Relaxed surfaces of Fe13Ga3 (Pm-3m)

Miller indices refer to the conventional cell with roughly a = 5.8 Å. A slab's termination, or an adsorbate's site, needn't be the most stable one. Unless it was free, the lattice is the bulk crystal's, which may come from another functional.

A (110) slab (39 Fe and 9 Ga atoms, net moment 95.4 μB), relaxed in RPBE with the first 24 atoms held:
48
Lattice="5.8381 0 0 0 8.2563 0 0 0 24.5103" pbc="T T F"
Ga 0 4.128 5.66
Fe 0 0 5.848
Fe 1.446 2.034 5.831
Fe 4.392 2.034 5.831
Fe 1.446 6.222 5.831
Fe 4.392 6.222 5.831
Fe 2.919 0 5.934
Fe 2.919 4.128 5.936
Fe 1.422 0 7.828
Fe 4.416 0 7.828
Fe 0 2.071 7.88
Ga 2.919 2.067 7.918
Fe 1.416 4.128 7.893
Fe 4.422 4.128 7.893
Fe 0 6.185 7.88
Ga 2.919 6.189 7.918
Ga 0 0 9.948
Fe 2.919 0 9.948
Fe 1.424 2.114 9.948
Fe 4.414 2.114 9.948
Fe 0 4.128 9.948
Fe 2.919 4.128 9.948
Fe 1.424 6.142 9.948
Fe 4.414 6.142 9.948
Fe 1.425 4.128 11.932
Fe 4.413 4.128 11.932
Fe 1.432 0 12.045
Fe 4.406 0 12.045
Fe 0 2.063 12.014
Ga 2.919 2.063 12.027
Fe 0 6.193 12.014
Ga 2.919 6.193 12.027
Fe 2.919 0 14.046
Ga 0 4.128 14.014
Fe 2.919 4.128 14.012
Fe 0 0 14.05
Fe 1.435 2.02 14.109
Fe 4.403 2.02 14.109
Fe 1.435 6.237 14.109
Fe 4.403 6.237 14.109
Fe 1.404 0 16.023
Fe 4.434 0 16.023
Fe 0 2.098 16.09
Fe 1.504 4.128 16.054
Fe 4.334 4.128 16.054
Fe 0 6.158 16.09
Ga 2.919 2.035 16.323
Ga 2.919 6.221 16.323

A (110) slab (39 Fe and 9 Ga atoms, net moment 95.4 μB), relaxed in RPBE with the first 24 atoms held:
48
Lattice="5.8381 0 0 0 8.2563 0 0 0 24.5103" pbc="T T F"
Ga 2.919 2.036 5.687
Ga 2.919 6.22 5.687
Fe 0 2.1 5.922
Fe 1.502 4.128 5.936
Fe 4.336 4.128 5.936
Fe 0 6.156 5.922
Fe 1.404 0 5.981
Fe 4.434 0 5.981
Fe 1.439 2.02 7.903
Fe 4.399 2.02 7.903
Fe 1.439 6.236 7.903
Fe 4.399 6.236 7.903
Fe 0 0 7.951
Fe 2.919 0 7.958
Ga 0 4.128 7.971
Fe 2.919 4.128 7.982
Fe 1.424 0 9.948
Fe 4.414 0 9.948
Fe 0 2.064 9.998
Ga 2.919 2.064 9.998
Fe 1.424 4.128 10.048
Fe 4.414 4.128 10.048
Fe 0 6.192 9.998
Ga 2.919 6.192 9.998
Fe 2.919 0 12.045
Fe 1.419 2.114 12.049
Fe 4.419 2.114 12.049
Fe 1.419 6.142 12.049
Fe 4.419 6.142 12.049
Ga 0 0 12.061
Fe 0 4.128 12.068
Fe 2.919 4.128 12.061
Fe 0 2.07 14.122
Ga 2.919 2.067 14.079
Fe 1.417 4.128 14.117
Fe 4.421 4.128 14.117
Fe 0 6.186 14.122
Ga 2.919 6.189 14.079
Fe 1.424 0 14.175
Fe 4.414 0 14.175
Fe 2.919 0 16.071
Fe 2.919 4.128 16.075
Fe 0 0 16.154
Fe 1.447 2.034 16.169
Fe 4.391 2.034 16.169
Fe 1.447 6.222 16.169
Fe 4.391 6.222 16.169
Ga 0 4.128 16.349

A (110) slab with H added as an adsorbate (78 Fe, 18 Ga and 1 H atoms, net moment 190.8 μB), relaxed in RPBE with the first 48 atoms held:
97
Lattice="5.8381 8.2563 0 -5.8381 8.2563 0 0 0 24.5103" pbc="T T F"
Ga 0 4.128 5.66
Ga 0 12.384 5.66
Fe 0 0 5.848
Fe -4.392 6.222 5.831
Fe -1.446 6.222 5.831
Fe 1.446 6.222 5.831
Fe 4.392 6.222 5.831
Fe 0 8.256 5.848
Fe -4.392 10.29 5.831
Fe -1.446 10.29 5.831
Fe 1.446 10.29 5.831
Fe 4.392 10.29 5.831
Fe -2.919 4.128 5.936
Fe 2.919 4.128 5.936
Fe -2.919 8.256 5.934
Fe 2.919 8.256 5.934
Fe -4.416 8.256 7.828
Fe -1.422 8.256 7.828
Fe 1.422 8.256 7.828
Fe 4.416 8.256 7.828
Fe 0 2.071 7.88
Fe -1.416 4.128 7.893
Fe 1.416 4.128 7.893
Ga -2.919 6.189 7.918
Fe 0 6.185 7.88
Ga 2.919 6.189 7.918
Ga -2.919 10.323 7.918
Fe 0 10.328 7.88
Ga 2.919 10.323 7.918
Fe -1.416 12.384 7.893
Fe 1.416 12.384 7.893
Fe 0 14.441 7.88
Ga 0 0 9.948
Fe -1.424 2.114 9.948
Fe 1.424 2.114 9.948
Fe -2.919 4.128 9.948
Fe 0 4.128 9.948
Fe 2.919 4.128 9.948
Fe -1.424 6.142 9.948
Fe 1.424 6.142 9.948
Fe -2.919 8.256 9.948
Ga 0 8.256 9.948
Fe 2.919 8.256 9.948
Fe -1.424 10.37 9.948
Fe 1.424 10.37 9.948
Fe 0 12.384 9.948
Fe -1.424 14.399 9.948
Fe 1.424 14.399 9.948
Fe -1.423 4.127 11.923
Fe 1.423 4.127 11.923
Fe -1.429 12.384 11.944
Fe 1.429 12.384 11.944
Fe 0 2.057 12.005
Ga -2.915 6.189 12.028
Fe 0 6.198 12.012
Ga 2.915 6.189 12.028
Fe -4.403 8.251 12.041
Fe -1.434 8.258 12.046
Fe 1.434 8.258 12.046
Fe 4.403 8.251 12.041
Ga -2.92 10.32 12.024
Fe 0 10.323 12.017
Ga 2.92 10.32 12.024
Fe 0 14.445 12.016
Fe -2.889 4.129 14.023
Ga 0 4.132 14
Fe 2.889 4.129 14.023
Fe -2.924 8.256 14.048
Fe 2.924 8.256 14.048
Ga 0 12.382 14.034
Fe 0 16.502 14.046
Fe -1.423 2.012 14.092
Fe 1.423 2.012 14.092
Fe -4.396 6.224 14.108
Fe -1.425 6.246 14.107
Fe 1.425 6.246 14.107
Fe 4.396 6.224 14.108
Fe 0 8.272 14.052
Fe -1.447 10.286 14.112
Fe 1.447 10.286 14.112
Fe -4.457 8.237 16.021
Fe 4.457 8.237 16.021
Fe -1.408 8.294 16.024
Fe 1.408 8.294 16.024
Fe 0 2.111 16.083
Fe -1.471 4.156 16.091
Fe 1.471 4.156 16.091
Fe 0 6.211 16.101
Fe 0 10.383 16.089
Fe -1.55 12.385 16.052
Fe 1.549 12.385 16.052
Fe 0 14.384 16.081
Ga -2.897 6.237 16.308
Ga 2.897 6.237 16.308
Ga -2.968 10.299 16.305
Ga 2.968 10.299 16.305
H 0 3.699 17.023

A (110) slab with H added as an adsorbate (78 Fe, 18 Ga and 1 H atoms, net moment 190.9 μB), relaxed in RPBE with the first 48 atoms held:
97
Lattice="5.8381 8.2563 0 -5.8381 8.2563 0 0 0 24.5103" pbc="T T F"
Ga 0 4.128 5.66
Ga 0 12.384 5.66
Fe 0 0 5.848
Fe -4.392 6.222 5.831
Fe -1.446 6.222 5.831
Fe 1.446 6.222 5.831
Fe 4.392 6.222 5.831
Fe 0 8.256 5.848
Fe -4.392 10.29 5.831
Fe -1.446 10.29 5.831
Fe 1.446 10.29 5.831
Fe 4.392 10.29 5.831
Fe -2.919 4.128 5.936
Fe 2.919 4.128 5.936
Fe -2.919 8.256 5.934
Fe 2.919 8.256 5.934
Fe -4.416 8.256 7.828
Fe -1.422 8.256 7.828
Fe 1.422 8.256 7.828
Fe 4.416 8.256 7.828
Fe 0 2.071 7.88
Fe -1.416 4.128 7.893
Fe 1.416 4.128 7.893
Ga -2.919 6.189 7.918
Fe 0 6.185 7.88
Ga 2.919 6.189 7.918
Ga -2.919 10.323 7.918
Fe 0 10.328 7.88
Ga 2.919 10.323 7.918
Fe -1.416 12.384 7.893
Fe 1.416 12.384 7.893
Fe 0 14.441 7.88
Ga 0 0 9.948
Fe -1.424 2.114 9.948
Fe 1.424 2.114 9.948
Fe -2.919 4.128 9.948
Fe 0 4.128 9.948
Fe 2.919 4.128 9.948
Fe -1.424 6.142 9.948
Fe 1.424 6.142 9.948
Fe -2.919 8.256 9.948
Ga 0 8.256 9.948
Fe 2.919 8.256 9.948
Fe -1.424 10.37 9.948
Fe 1.424 10.37 9.948
Fe 0 12.384 9.948
Fe -1.424 14.399 9.948
Fe 1.424 14.399 9.948
Fe -1.426 4.128 11.935
Fe 1.426 4.128 11.935
Fe -1.426 12.384 11.924
Fe 1.426 12.384 11.924
Fe 0 2.063 12.014
Ga -2.92 6.191 12.027
Fe 0 6.193 12.014
Ga 2.92 6.191 12.027
Fe -4.403 8.257 12.046
Fe -1.435 8.256 12.046
Fe 1.435 8.256 12.046
Fe 4.403 8.257 12.046
Ga -2.918 10.321 12.027
Fe 0 10.317 12.013
Ga 2.918 10.321 12.027
Fe 0 14.452 12.013
Ga 0 4.128 14.019
Fe -2.914 12.384 14.014
Ga 0 12.384 13.998
Fe 2.914 12.384 14.014
Fe -4.408 6.236 14.111
Fe -1.436 6.234 14.104
Fe 1.436 6.234 14.104
Fe 4.408 6.236 14.111
Fe -2.919 8.256 14.054
Fe 0 8.258 14.053
Fe 2.919 8.256 14.054
Fe -4.402 10.279 14.104
Fe -1.43 10.277 14.111
Fe 1.43 10.277 14.111
Fe 4.402 10.279 14.104
Fe 0 16.511 14.053
Fe -4.45 8.255 16.03
Fe -1.388 8.258 16.03
Fe 1.388 8.258 16.03
Fe 4.45 8.255 16.03
Fe 0 2.107 16.083
Fe -1.518 4.128 16.054
Fe 1.518 4.128 16.054
Fe 0 6.149 16.083
Fe 0 10.382 16.112
Fe -1.511 12.384 16.062
Fe 1.511 12.384 16.062
Fe 0 14.387 16.112
Ga -2.918 6.226 16.306
Ga 2.918 6.226 16.306
Ga -2.92 10.286 16.306
Ga 2.92 10.286 16.306
H -0.002 12.384 16.994

A (110) slab with H added as an adsorbate (78 Fe, 18 Ga and 1 H atoms, net moment 190.9 μB), relaxed in RPBE with the first 48 atoms held:
97
Lattice="5.8381 8.2563 0 -5.8381 8.2563 0 0 0 24.5103" pbc="T T F"
Ga -2.919 6.22 5.687
Ga 2.919 6.22 5.687
Ga -2.919 10.292 5.687
Ga 2.919 10.292 5.687
Fe 0 2.1 5.922
Fe -1.502 4.128 5.936
Fe 1.502 4.128 5.936
Fe 0 6.156 5.922
Fe 0 10.356 5.922
Fe -1.502 12.384 5.936
Fe 1.502 12.384 5.936
Fe 0 14.412 5.922
Fe -4.434 8.256 5.981
Fe -1.404 8.256 5.981
Fe 1.404 8.256 5.981
Fe 4.434 8.256 5.981
Fe -4.399 6.236 7.903
Fe -1.439 6.236 7.903
Fe 1.439 6.236 7.903
Fe 4.399 6.236 7.903
Fe -4.399 10.276 7.903
Fe -1.439 10.276 7.903
Fe 1.439 10.276 7.903
Fe 4.399 10.276 7.903
Fe 0 0 7.951
Fe -2.919 4.128 7.982
Ga 0 4.128 7.971
Fe 2.919 4.128 7.982
Fe -2.919 8.256 7.958
Fe 0 8.256 7.951
Fe 2.919 8.256 7.958
Ga 0 12.384 7.971
Fe -4.414 8.256 9.948
Fe -1.424 8.256 9.948
Fe 1.424 8.256 9.948
Fe 4.414 8.256 9.948
Fe 0 2.064 9.998
Fe -1.424 4.128 10.048
Fe 1.424 4.128 10.048
Ga -2.919 6.192 9.998
Fe 0 6.192 9.998
Ga 2.919 6.192 9.998
Ga -2.919 10.32 9.998
Fe 0 10.32 9.998
Ga 2.919 10.32 9.998
Fe -1.424 12.384 10.048
Fe 1.424 12.384 10.048
Fe 0 14.448 9.998
Fe 1.421 2.105 12.047
Fe 1.417 6.135 12.049
Fe -2.919 8.247 12.046
Fe 2.919 8.25 12.044
Fe -1.421 10.361 12.047
Fe -1.417 14.391 12.049
Fe -1.422 2.107 12.051
Fe 0.001 4.121 12.067
Fe -1.415 6.136 12.058
Ga 0.002 8.25 12.059
Fe 1.422 10.363 12.051
Fe -2.919 12.376 12.056
Fe -0.001 12.378 12.067
Fe 2.919 12.38 12.062
Fe 1.415 14.392 12.058
Ga -0.002 16.506 12.059
Fe 0.006 2.066 14.119
Fe -1.413 4.125 14.114
Fe 1.424 4.117 14.107
Ga -2.919 6.181 14.09
Fe 0.015 6.179 14.137
Ga 2.919 6.187 14.072
Ga -2.919 10.31 14.08
Fe -0.006 10.322 14.119
Ga 2.919 10.324 14.086
Fe -1.424 12.373 14.107
Fe 1.413 12.382 14.114
Fe -0.015 14.436 14.137
Fe -4.417 8.244 14.17
Fe -1.421 8.244 14.17
Fe 1.426 8.256 14.176
Fe 4.412 8.256 14.176
Fe -2.919 4.133 16.069
Fe 2.919 4.14 16.089
Fe -2.919 8.25 16.061
Fe 2.919 8.298 16.071
Fe -0.001 0.006 16.152
Fe -1.43 2.051 16.166
Fe -4.403 6.226 16.174
Fe -1.435 6.226 16.174
Fe 1.465 6.231 16.195
Fe 4.373 6.231 16.195
Fe 0 8.262 16.152
Fe -4.385 10.291 16.169
Fe -1.453 10.291 16.169
Fe 1.43 10.307 16.166
Ga 0.014 4.141 16.332
Ga -0.014 12.397 16.331
H 2.919 5.671 17.107

A (110) slab (78 Fe and 18 Ga atoms, net moment 191.1 μB), relaxed in RPBE with the first 48 atoms held:
96
Lattice="5.8381 8.2563 0 -5.8381 8.2563 0 0 0 24.5103" pbc="T T F"
Ga 0 4.128 5.66
Ga 0 12.384 5.66
Fe 0 0 5.848
Fe -4.392 6.222 5.831
Fe -1.446 6.222 5.831
Fe 1.446 6.222 5.831
Fe 4.392 6.222 5.831
Fe 0 8.256 5.848
Fe -4.392 10.29 5.831
Fe -1.446 10.29 5.831
Fe 1.446 10.29 5.831
Fe 4.392 10.29 5.831
Fe -2.919 4.128 5.936
Fe 2.919 4.128 5.936
Fe -2.919 8.256 5.934
Fe 2.919 8.256 5.934
Fe -4.416 8.256 7.828
Fe -1.422 8.256 7.828
Fe 1.422 8.256 7.828
Fe 4.416 8.256 7.828
Fe 0 2.071 7.88
Fe -1.416 4.128 7.893
Fe 1.416 4.128 7.893
Ga -2.919 6.189 7.918
Fe 0 6.185 7.88
Ga 2.919 6.189 7.918
Ga -2.919 10.323 7.918
Fe 0 10.328 7.88
Ga 2.919 10.323 7.918
Fe -1.416 12.384 7.893
Fe 1.416 12.384 7.893
Fe 0 14.441 7.88
Ga 0 0 9.948
Fe -1.424 2.114 9.948
Fe 1.424 2.114 9.948
Fe -2.919 4.128 9.948
Fe 0 4.128 9.948
Fe 2.919 4.128 9.948
Fe -1.424 6.142 9.948
Fe 1.424 6.142 9.948
Fe -2.919 8.256 9.948
Ga 0 8.256 9.948
Fe 2.919 8.256 9.948
Fe -1.424 10.37 9.948
Fe 1.424 10.37 9.948
Fe 0 12.384 9.948
Fe -1.424 14.399 9.948
Fe 1.424 14.399 9.948
Fe -1.424 4.127 11.925
Fe 1.424 4.127 11.925
Fe -1.427 12.384 11.939
Fe 1.428 12.384 11.94
Fe 0 2.058 12.008
Ga -2.916 6.191 12.027
Fe 0 6.197 12.012
Ga 2.916 6.191 12.027
Fe -4.402 8.253 12.041
Fe -1.434 8.258 12.045
Fe 1.434 8.258 12.045
Fe 4.402 8.253 12.041
Ga -2.919 10.32 12.025
Fe 0 10.323 12.017
Ga 2.919 10.32 12.025
Fe 0 14.446 12.016
Fe -2.898 4.13 14.014
Ga 0 4.13 14.003
Fe 2.898 4.13 14.014
Fe -2.922 8.257 14.047
Fe 0 8.27 14.049
Fe 2.922 8.257 14.047
Ga 0 12.384 14.029
Fe 0 16.504 14.045
Fe -4.396 6.228 14.111
Fe -1.427 6.245 14.105
Fe 1.427 6.245 14.105
Fe 4.396 6.228 14.111
Fe -4.411 10.272 14.096
Fe -1.443 10.284 14.114
Fe 1.443 10.284 14.114
Fe 4.411 10.272 14.096
Fe -4.447 8.243 16.023
Fe 4.447 8.243 16.023
Fe -1.406 8.286 16.023
Fe 1.406 8.286 16.023
Fe -1.538 12.387 16.049
Fe 1.538 12.387 16.049
Fe 0 2.099 16.076
Fe -1.474 4.145 16.067
Fe 1.474 4.145 16.067
Fe 0 6.192 16.091
Fe 0 10.379 16.092
Fe 0 14.392 16.085
Ga -2.899 6.234 16.315
Ga 2.899 6.234 16.315
Ga -2.957 10.298 16.312
Ga 2.957 10.298 16.312

A (110) slab with S added as an adsorbate (78 Fe, 18 Ga and 1 S atoms, net moment 190.2 μB), relaxed in RPBE with the first 48 atoms held:
97
Lattice="5.8381 8.2563 0 -5.8381 8.2563 0 0 0 24.5103" pbc="T T F"
Ga -2.919 6.22 5.687
Ga 2.919 6.22 5.687
Ga -2.919 10.292 5.687
Ga 2.919 10.292 5.687
Fe 0 2.1 5.922
Fe -1.502 4.128 5.936
Fe 1.502 4.128 5.936
Fe 0 6.156 5.922
Fe 0 10.356 5.922
Fe -1.502 12.384 5.936
Fe 1.502 12.384 5.936
Fe 0 14.412 5.922
Fe -4.434 8.256 5.981
Fe -1.404 8.256 5.981
Fe 1.404 8.256 5.981
Fe 4.434 8.256 5.981
Fe -4.399 6.236 7.903
Fe -1.439 6.236 7.903
Fe 1.439 6.236 7.903
Fe 4.399 6.236 7.903
Fe -4.399 10.276 7.903
Fe -1.439 10.276 7.903
Fe 1.439 10.276 7.903
Fe 4.399 10.276 7.903
Fe 0 0 7.951
Fe -2.919 4.128 7.982
Ga 0 4.128 7.971
Fe 2.919 4.128 7.982
Fe -2.919 8.256 7.958
Fe 0 8.256 7.951
Fe 2.919 8.256 7.958
Ga 0 12.384 7.971
Fe -4.414 8.256 9.948
Fe -1.424 8.256 9.948
Fe 1.424 8.256 9.948
Fe 4.414 8.256 9.948
Fe 0 2.064 9.998
Fe -1.424 4.128 10.048
Fe 1.424 4.128 10.048
Ga -2.919 6.192 9.998
Fe 0 6.192 9.998
Ga 2.919 6.192 9.998
Ga -2.919 10.32 9.998
Fe 0 10.32 9.998
Ga 2.919 10.32 9.998
Fe -1.424 12.384 10.048
Fe 1.424 12.384 10.048
Fe 0 14.448 9.998
Fe -1.42 6.129 12.04
Fe -2.918 8.247 12.026
Ga -0.006 8.246 12.036
Fe -1.421 10.363 12.037
Ga -0.001 16.503 12.049
Fe -1.425 2.103 12.065
Fe 1.415 2.106 12.054
Fe 0.003 4.117 12.07
Fe 1.428 6.13 12.06
Fe 2.923 8.246 12.052
Fe 1.429 10.362 12.058
Fe -2.918 12.375 12.065
Fe 0.003 12.375 12.07
Fe 2.919 12.373 12.066
Fe -1.423 14.388 12.066
Fe 1.414 14.387 12.056
Fe 0.001 2.051 14.143
Fe -1.417 4.093 14.113
Fe 1.426 4.121 14.129
Ga -2.904 6.163 14.069
Fe -0.021 6.166 14.108
Ga 2.934 6.194 14.127
Fe -4.391 8.24 14.132
Fe -1.429 8.241 14.14
Fe 1.4 8.241 14.135
Ga -2.905 10.318 14.068
Fe -0.023 10.316 14.102
Ga 2.931 10.288 14.127
Fe -1.417 12.388 14.115
Fe 1.422 12.359 14.134
Fe 0 14.434 14.148
Fe 4.433 8.244 14.167
Fe -2.913 8.24 16.031
Fe 1.384 6.185 16.14
Fe -5.706 8.24 16.149
Fe -0.012 8.242 16.121
Fe 2.82 8.247 16.059
Fe 1.375 10.305 16.14
Fe 2.946 12.332 16.074
Fe -2.893 12.405 16.073
Fe -4.342 6.181 16.166
Fe -1.452 6.201 16.177
Fe -4.346 10.301 16.164
Fe -1.451 10.282 16.172
Ga -0.036 4.078 16.332
Fe 4.391 6.277 16.293
Fe 4.402 10.213 16.281
Ga -0.044 12.416 16.338
S 4.353 8.238 17.69

A (110) slab with S added as an adsorbate (78 Fe, 18 Ga and 1 S atoms, net moment 190.4 μB), relaxed in RPBE with the first 48 atoms held:
97
Lattice="5.8381 8.2563 0 -5.8381 8.2563 0 0 0 24.5103" pbc="T T F"
Ga 0 4.128 5.66
Ga 0 12.384 5.66
Fe 0 0 5.848
Fe -4.392 6.222 5.831
Fe -1.446 6.222 5.831
Fe 1.446 6.222 5.831
Fe 4.392 6.222 5.831
Fe 0 8.256 5.848
Fe -4.392 10.29 5.831
Fe -1.446 10.29 5.831
Fe 1.446 10.29 5.831
Fe 4.392 10.29 5.831
Fe -2.919 4.128 5.936
Fe 2.919 4.128 5.936
Fe -2.919 8.256 5.934
Fe 2.919 8.256 5.934
Fe -4.416 8.256 7.828
Fe -1.422 8.256 7.828
Fe 1.422 8.256 7.828
Fe 4.416 8.256 7.828
Fe 0 2.071 7.88
Fe -1.416 4.128 7.893
Fe 1.416 4.128 7.893
Ga -2.919 6.189 7.918
Fe 0 6.185 7.88
Ga 2.919 6.189 7.918
Ga -2.919 10.323 7.918
Fe 0 10.328 7.88
Ga 2.919 10.323 7.918
Fe -1.416 12.384 7.893
Fe 1.416 12.384 7.893
Fe 0 14.441 7.88
Ga 0 0 9.948
Fe -1.424 2.114 9.948
Fe 1.424 2.114 9.948
Fe -2.919 4.128 9.948
Fe 0 4.128 9.948
Fe 2.919 4.128 9.948
Fe -1.424 6.142 9.948
Fe 1.424 6.142 9.948
Fe -2.919 8.256 9.948
Ga 0 8.256 9.948
Fe 2.919 8.256 9.948
Fe -1.424 10.37 9.948
Fe 1.424 10.37 9.948
Fe 0 12.384 9.948
Fe -1.424 14.399 9.948
Fe 1.424 14.399 9.948
Fe -1.427 4.128 11.914
Fe 1.427 4.128 11.914
Fe -1.42 12.384 11.946
Fe 1.42 12.384 11.946
Fe 0 2.055 12.003
Ga -2.924 6.19 12.029
Fe 0 6.201 12.003
Ga 2.924 6.19 12.029
Fe -4.401 8.256 12.044
Fe -1.437 8.257 12.044
Fe 1.437 8.257 12.044
Fe 4.401 8.256 12.044
Ga -2.914 10.323 12.029
Fe 0 10.325 12.023
Ga 2.914 10.323 12.029
Fe 0 14.444 12.023
Fe -2.883 4.128 14.01
Ga 0 4.128 13.985
Fe 2.883 4.128 14.01
Fe 0 8.284 14.049
Fe 0 16.484 14.049
Fe -1.418 2.008 14.083
Fe 1.418 2.008 14.083
Fe -4.393 6.222 14.129
Fe -1.418 6.248 14.083
Fe 1.418 6.248 14.083
Fe 4.393 6.222 14.129
Fe -2.919 8.256 14.053
Fe 2.919 8.256 14.053
Fe -1.445 10.291 14.129
Fe 1.445 10.291 14.129
Ga 0 12.384 14.068
Fe -4.458 8.209 16.025
Fe 4.458 8.209 16.025
Fe -1.38 8.303 16.025
Fe 1.38 8.303 16.025
Fe 0 2.067 16.067
Fe -1.457 4.128 16.052
Fe 1.457 4.128 16.052
Fe 0 6.189 16.067
Fe 0 10.436 16.13
Fe -1.662 12.384 16.092
Fe 1.662 12.384 16.092
Fe 0 14.333 16.13
Ga -2.841 6.25 16.291
Ga 2.841 6.25 16.291
Ga -2.997 10.262 16.291
Ga 2.997 10.262 16.291
S 0 12.384 17.622

A (110) slab (78 Fe and 18 Ga atoms, net moment 191.2 μB), relaxed in RPBE with the first 48 atoms held:
96
Lattice="5.8381 8.2563 0 -5.8381 8.2563 0 0 0 24.5103" pbc="T T F"
Ga -2.919 6.22 5.687
Ga 2.919 6.22 5.687
Ga -2.919 10.292 5.687
Ga 2.919 10.292 5.687
Fe 0 2.1 5.922
Fe -1.502 4.128 5.936
Fe 1.502 4.128 5.936
Fe 0 6.156 5.922
Fe 0 10.356 5.922
Fe -1.502 12.384 5.936
Fe 1.502 12.384 5.936
Fe 0 14.412 5.922
Fe -4.434 8.256 5.981
Fe -1.404 8.256 5.981
Fe 1.404 8.256 5.981
Fe 4.434 8.256 5.981
Fe -4.399 6.236 7.903
Fe -1.439 6.236 7.903
Fe 1.439 6.236 7.903
Fe 4.399 6.236 7.903
Fe -4.399 10.276 7.903
Fe -1.439 10.276 7.903
Fe 1.439 10.276 7.903
Fe 4.399 10.276 7.903
Fe 0 0 7.951
Fe -2.919 4.128 7.982
Ga 0 4.128 7.971
Fe 2.919 4.128 7.982
Fe -2.919 8.256 7.958
Fe 0 8.256 7.951
Fe 2.919 8.256 7.958
Ga 0 12.384 7.971
Fe -4.414 8.256 9.948
Fe -1.424 8.256 9.948
Fe 1.424 8.256 9.948
Fe 4.414 8.256 9.948
Fe 0 2.064 9.998
Fe -1.424 4.128 10.048
Fe 1.424 4.128 10.048
Ga -2.919 6.192 9.998
Fe 0 6.192 9.998
Ga 2.919 6.192 9.998
Ga -2.919 10.32 9.998
Fe 0 10.32 9.998
Ga 2.919 10.32 9.998
Fe -1.424 12.384 10.048
Fe 1.424 12.384 10.048
Fe 0 14.448 9.998
Fe -1.419 2.119 12.05
Fe 1.42 2.12 12.049
Fe -1.42 6.149 12.048
Fe 1.42 6.149 12.048
Fe -2.919 8.262 12.043
Fe 2.918 8.262 12.045
Fe -1.419 10.375 12.049
Fe 1.419 10.376 12.049
Fe -1.42 14.405 12.049
Fe 1.42 14.404 12.048
Ga 0 0.006 12.061
Fe -2.919 4.134 12.062
Fe -0.001 4.134 12.069
Fe 2.919 4.134 12.062
Ga 0.001 8.262 12.061
Fe -0.001 12.391 12.069
Fe 0.001 2.081 14.122
Fe -1.418 4.139 14.12
Fe 1.418 4.139 14.117
Ga -2.919 6.2 14.079
Fe 0 6.197 14.12
Ga 2.917 6.2 14.079
Ga -2.919 10.335 14.079
Fe 0.001 10.338 14.123
Ga 2.917 10.336 14.079
Fe -1.418 12.396 14.12
Fe 1.418 12.396 14.117
Fe 0.002 14.454 14.119
Fe -4.413 8.268 14.173
Fe -1.425 8.268 14.172
Fe 1.426 8.268 14.176
Fe 4.412 8.268 14.175
Fe -2.922 4.14 16.076
Fe 2.916 4.145 16.076
Fe -2.919 8.269 16.065
Fe 2.92 8.269 16.075
Fe 0 0.015 16.153
Fe -1.444 2.048 16.168
Fe 1.447 2.048 16.169
Fe -4.394 6.236 16.168
Fe -1.445 6.235 16.167
Fe 1.443 6.238 16.168
Fe 4.397 6.236 16.167
Fe -0.003 8.271 16.151
Fe -1.448 10.305 16.168
Fe 1.446 10.302 16.169
Ga 0.003 12.396 16.35
Ga 0.003 4.142 16.35
